Relaxed structures: Fd-3m Si(100) on P21/c TaON(111)

6 cells of Si(100) on 2 of TaON(111), with [011] along [10-1]; the film is strained by +4.6% and +0.3% in the plane and −2.1% along its normal. The learned potential PET-MAD placed the film on the substrate, for up to three pairs of terminations. DFT then relaxed up to 6 Å on each side of the interface, with the rest of the substrate held and the rest of the film rigid, and the same atoms of each slab alone.

The interface (H12N56O56Si102Ta56), relaxed in r2SCAN+rVV10:
282
Lattice="4.0817 6.5724 0 -10.044 6.5724 0 0 0 56" pbc="T T F"
O -1.153 1.252 6.733
O -4.134 7.824 6.733
N -7.026 8.486 6.934
N 0.037 8.486 6.934
O -9.031 6.114 7.061
O -1.968 6.114 7.061
N -5.738 5.186 7.155
N 1.325 5.186 7.155
Ta -7.304 6.607 7.648
Ta -0.241 6.607 7.648
Ta -3.998 6.147 7.683
Ta 3.065 6.147 7.683
Ta -2.244 2.42 7.911
Ta 1.749 3.251 7.885
Ta -5.225 8.993 7.911
Ta -1.232 9.823 7.885
N -3.519 4.091 8.226
N -6.5 10.664 8.226
O -0.311 3.184 8.298
O -3.292 9.756 8.298
N -5.484 7.248 8.772
N 1.579 7.248 8.772
O -8.288 7.982 8.957
O -1.226 7.982 8.957
O -7.597 5.623 9.394
O -0.534 5.623 9.394
N -3.35 6.269 9.615
N 3.713 6.269 9.615
O -5.471 3.898 9.836
O 1.592 3.898 9.836
N -2.194 2.898 10.007
N -5.176 9.471 10.007
Ta -0.428 3.874 10.375
Ta -3.572 4.359 10.355
Ta -3.41 10.447 10.375
Ta -6.553 10.932 10.355
Ta -8.65 6.983 10.661
Ta -1.587 6.983 10.661
Ta -4.776 7.443 10.665
Ta 2.287 7.443 10.665
N -0.013 1.858 11.008
N -2.994 8.431 11.008
O -6.759 7.419 11.191
O 0.303 7.419 11.191
N -1.863 5.051 11.416
N -4.844 11.623 11.416
O -4.64 5.738 11.674
O 2.423 5.738 11.674
O -4.044 3.359 12.104
O -7.025 9.931 12.104
N 0.247 4.057 12.344
N -2.734 10.629 12.344
O -1.926 1.705 12.609
O -4.907 8.277 12.609
N -8.681 7.259 12.765
N -1.618 7.259 12.765
Ta -0.031 2.146 13.11
Ta -3.013 8.719 13.11
Ta -6.886 8.227 13.158
Ta 0.177 8.227 13.158
Ta -5.075 4.742 13.403
Ta 1.988 4.742 13.403
Ta -1.202 5.234 13.355
Ta -4.183 11.806 13.355
N -6.47 6.202 13.749
N 0.593 6.202 13.749
O -3.181 5.183 13.904
O -6.162 11.756 13.904
N 1.71 2.832 14.17
N -1.272 9.404 14.17
O -1.063 3.529 14.409
O -4.044 10.102 14.409
O -0.46 1.133 14.845
O -3.441 7.705 14.845
N -6.213 8.403 15.085
N 0.85 8.403 15.085
O -8.386 6.051 15.351
O -1.323 6.051 15.351
N -5.097 5.033 15.506
N 1.966 5.033 15.506
Ta -3.302 6.001 15.899
Ta -6.491 6.493 15.851
Ta 0.572 6.493 15.851
Ta -6.283 12.574 15.899
Ta -1.491 2.516 16.144
Ta -4.472 9.089 16.144
Ta -7.662 9.58 16.096
Ta -0.599 9.58 16.096
N -2.885 3.976 16.49
N -5.866 10.548 16.49
O 0.403 2.958 16.645
O -2.578 9.53 16.645
N -4.75 7.178 16.911
N 2.313 7.178 16.911
O -7.523 7.876 17.151
O -0.46 7.876 17.151
O -6.919 5.479 17.586
O 0.143 5.479 17.586
N -2.629 6.177 17.826
N -5.61 12.75 17.826
O -4.802 3.826 18.092
O 2.261 3.826 18.092
N -1.513 2.807 18.247
N -4.494 9.38 18.247
Ta 0.282 3.775 18.641
Ta -2.907 4.267 18.592
Ta -2.699 10.348 18.641
Ta -5.888 10.839 18.592
Ta -1.096 0.782 18.837
Ta -4.077 7.354 18.837
Ta -7.951 6.863 18.885
Ta -0.888 6.863 18.885
N 0.699 1.75 19.231
N -2.282 8.322 19.231
O -6.056 7.304 19.386
O 1.007 7.304 19.386
N -1.166 4.952 19.652
N -4.147 11.525 19.652
O -3.939 5.65 19.892
O 3.124 5.65 19.892
O -3.339 3.266 20.325
O -6.325 9.852 20.323
N 0.965 3.941 20.575
N -2.039 10.526 20.573
O -1.212 1.58 20.826
O -4.201 8.195 20.821
N -7.983 7.144 21.011
N -0.902 7.133 20.988
Ta 0.655 2.012 21.332
Ta -6.179 8.142 21.342
Ta -2.299 8.579 21.338
Ta 0.884 8.129 21.354
Ta -4.426 4.646 21.602
Ta 2.702 4.685 21.633
Ta -7.579 5.148 21.571
Ta -0.483 5.119 21.558
N -5.762 6.143 21.943
N 1.304 6.103 21.985
O -2.498 5.066 22.141
O -5.437 11.621 22.211
N -7.617 9.336 22.375
N -0.56 9.299 22.376
O -0.365 3.371 22.596
O -3.273 10.016 22.674
O -2.718 7.578 23.026
O 0.233 0.937 23.131
N -2.461 1.763 23.243
N -5.453 8.345 23.246
O -0.637 5.835 23.572
N -4.439 4.938 23.759
O -7.603 5.947 23.752
N 2.659 4.984 23.872
Ta -5.747 6.485 23.99
Ta -2.601 5.783 24.061
Ta 1.205 6.462 24.071
Ta -3.919 2.889 24.235
Ta -7.034 9.555 24.236
Ta -0.771 2.475 24.338
Ta -3.85 9.059 24.267
Ta -5.576 12.447 24.299
O 1.127 2.766 24.821
N -2.169 3.853 24.825
N -5.149 10.42 24.821
O 0.018 7.776 25.127
O -1.87 9.58 25.093
N -3.776 7.089 25.204
N 2.881 7.264 25.311
O -6.634 7.928 25.391
Si 0.568 5.221 26.62
Si -8.559 6.074 26.833
Si -1.809 9.319 26.787
Si 2.017 7.15 26.92
Si -3.161 7.264 26.872
Si -7.123 8.015 27.022
Si -1.51 5.696 27.822
Si 0.429 8.815 27.838
Si 1.72 3.442 27.864
Si -3.036 11.052 27.946
Si -5.065 7.718 28.199
Si 3.822 6.637 28.285
Si -2.623 3.977 29.163
Si -0.611 7.273 29.346
Si 0.68 1.877 29.402
Si 2.753 4.922 29.432
Si -6 5.986 29.437
Si -4.045 9.461 29.413
Si -1.028 2.904 30.664
Si -4.261 4.988 30.667
Si 1.055 6.12 30.666
Si -7.675 7.239 30.667
Si -2.302 8.35 30.67
Si -5.643 10.511 30.764
Si 0.039 4.494 32.045
Si -3.309 6.685 32.045
Si 2.08 7.78 32.045
Si -6.657 8.876 32.045
Si -1.268 9.971 32.045
Si -4.616 12.162 32.045
Si 1.713 3.399 33.352
Si -1.635 5.59 33.352
Si 3.754 6.685 33.352
Si -4.983 7.78 33.352
Si 0.406 8.876 33.352
Si -2.942 11.067 33.352
Si 0.692 1.756 34.705
Si -2.656 3.947 34.705
Si 2.733 5.042 34.705
Si -6.004 6.137 34.705
Si -0.615 7.233 34.705
Si -3.963 9.424 34.705
Si -0.982 2.851 36.011
Si -4.33 5.042 36.011
Si 1.059 6.137 36.011
Si -7.678 7.233 36.011
Si -2.289 8.328 36.011
Si -5.637 10.519 36.011
Si 0.039 4.494 37.365
Si -3.309 6.685 37.365
Si 2.08 7.78 37.365
Si -6.657 8.876 37.365
Si -1.268 9.971 37.365
Si -4.616 12.162 37.365
Si 1.713 3.399 38.671
Si -1.635 5.59 38.671
Si 3.754 6.685 38.671
Si -4.983 7.78 38.671
Si 0.406 8.876 38.671
Si -2.942 11.067 38.671
Si 0.692 1.756 40.025
Si -2.656 3.947 40.025
Si 2.733 5.042 40.025
Si -6.004 6.137 40.025
Si -0.615 7.233 40.025
Si -3.963 9.424 40.025
Si -0.982 2.851 41.331
Si -4.33 5.042 41.331
Si 1.059 6.137 41.331
Si -7.678 7.233 41.331
Si -2.289 8.328 41.331
Si -5.637 10.519 41.331
Si 0.039 4.494 42.684
Si -3.309 6.685 42.684
Si 2.08 7.78 42.684
Si -6.657 8.876 42.684
Si -1.268 9.971 42.684
Si -4.616 12.162 42.684
Si 1.714 3.402 43.987
Si -1.634 5.593 43.987
Si 3.755 6.689 43.987
Si -4.982 7.784 43.987
Si 0.407 8.879 43.987
Si -2.941 11.07 43.987
Si 0.712 1.75 45.34
Si -2.636 3.941 45.34
Si 2.753 5.036 45.34
Si -5.984 6.131 45.34
Si -0.595 7.227 45.34
Si -3.943 9.418 45.34
Si -0.959 2.846 46.647
Si -4.307 5.037 46.647
Si 1.082 6.133 46.647
Si -7.655 7.228 46.647
Si -2.266 8.323 46.647
Si -5.614 10.514 46.647
Si -0.191 4.647 47.942
Si -3.539 6.838 47.942
Si 1.85 7.934 47.942
Si -6.887 9.029 47.942
Si -1.498 10.124 47.942
Si -4.846 12.315 47.942
H 1.919 3.207 48.264
H -1.429 5.398 48.264
H 3.96 6.493 48.264
H -4.777 7.589 48.264
H 0.612 8.684 48.264
H -2.736 10.875 48.264
H 0.393 4.305 49.263
H -2.955 6.496 49.263
H 2.434 7.591 49.263
H -6.303 8.686 49.263
H -0.914 9.782 49.263
H -4.262 11.973 49.263

The strained slab of Fd-3m Si(100) alone (H12Si102), relaxed in r2SCAN+rVV10:
114
Lattice="4.0817 6.5724 0 -10.044 6.5724 0 0 0 35.84" pbc="T T F"
Si 0.414 5.182 6.826
Si 1.611 7.061 6.77
Si -2.934 7.372 6.826
Si -1.738 9.252 6.772
Si -6.28 9.565 6.83
Si -5.084 11.444 6.768
Si 1.684 3.456 7.765
Si -1.664 5.646 7.765
Si 3.651 6.54 7.766
Si -5.012 7.837 7.766
Si 0.303 8.732 7.767
Si -3.046 10.923 7.767
Si 0.627 1.712 9.011
Si -2.72 3.903 9.011
Si -6.069 6.094 9.012
Si 2.67 5 9.27
Si -0.678 7.191 9.27
Si -4.026 9.382 9.27
Si -1.044 2.811 10.389
Si -4.393 5.002 10.389
Si -7.741 7.193 10.389
Si 0.995 6.096 10.519
Si -2.352 8.286 10.519
Si -5.7 10.477 10.519
Si -0.024 4.453 11.819
Si -3.372 6.644 11.819
Si 2.017 7.739 11.819
Si -6.72 8.835 11.819
Si -1.331 9.93 11.819
Si -4.679 12.121 11.819
Si 1.65 3.358 13.125
Si -1.698 5.548 13.125
Si 3.691 6.644 13.125
Si -5.046 7.739 13.125
Si 0.343 8.835 13.125
Si -3.005 11.025 13.125
Si 0.63 1.715 14.479
Si -2.718 3.905 14.479
Si 2.671 5.001 14.479
Si -6.066 6.096 14.479
Si -0.677 7.192 14.479
Si -4.025 9.382 14.479
Si -1.044 2.81 15.785
Si -4.392 5.001 15.785
Si 0.997 6.096 15.785
Si -7.74 7.192 15.785
Si -2.351 8.287 15.785
Si -5.699 10.478 15.785
Si -0.024 4.453 17.139
Si -3.372 6.644 17.139
Si 2.017 7.739 17.139
Si -6.72 8.835 17.139
Si -1.331 9.93 17.139
Si -4.679 12.121 17.139
Si 1.65 3.358 18.445
Si -1.698 5.548 18.445
Si 3.691 6.644 18.445
Si -5.046 7.739 18.445
Si 0.343 8.835 18.445
Si -3.005 11.025 18.445
Si 0.63 1.715 19.798
Si -2.718 3.905 19.798
Si 2.671 5.001 19.798
Si -6.066 6.096 19.798
Si -0.677 7.192 19.798
Si -4.025 9.382 19.798
Si -1.044 2.81 21.105
Si -4.392 5.001 21.105
Si 0.997 6.096 21.105
Si -7.74 7.192 21.105
Si -2.351 8.287 21.105
Si -5.699 10.478 21.105
Si -0.024 4.453 22.458
Si -3.372 6.644 22.458
Si 2.017 7.739 22.458
Si -6.72 8.835 22.458
Si -1.331 9.93 22.458
Si -4.679 12.121 22.458
Si 1.652 3.361 23.761
Si -1.696 5.552 23.761
Si 3.692 6.647 23.761
Si -5.044 7.743 23.761
Si 0.345 8.838 23.761
Si -3.003 11.029 23.761
Si 0.649 1.709 25.114
Si -2.699 3.9 25.114
Si 2.69 4.995 25.114
Si -6.047 6.09 25.114
Si -0.658 7.186 25.114
Si -4.006 9.377 25.114
Si -1.021 2.805 26.421
Si -4.369 4.996 26.421
Si 1.019 6.091 26.421
Si -7.717 7.187 26.421
Si -2.329 8.282 26.421
Si -5.676 10.473 26.421
Si -0.253 4.606 27.716
Si -3.601 6.797 27.716
Si 1.788 7.892 27.716
Si -6.949 8.988 27.716
Si -1.56 10.083 27.716
Si -4.908 12.274 27.716
H 1.857 3.166 28.038
H -1.491 5.357 28.038
H 3.898 6.452 28.038
H -4.839 7.547 28.038
H 0.55 8.643 28.038
H -2.798 10.834 28.038
H 0.33 4.264 29.037
H -3.018 6.454 29.037
H 2.371 7.55 29.037
H -6.366 8.645 29.037
H -0.977 9.741 29.037
H -4.325 11.931 29.037
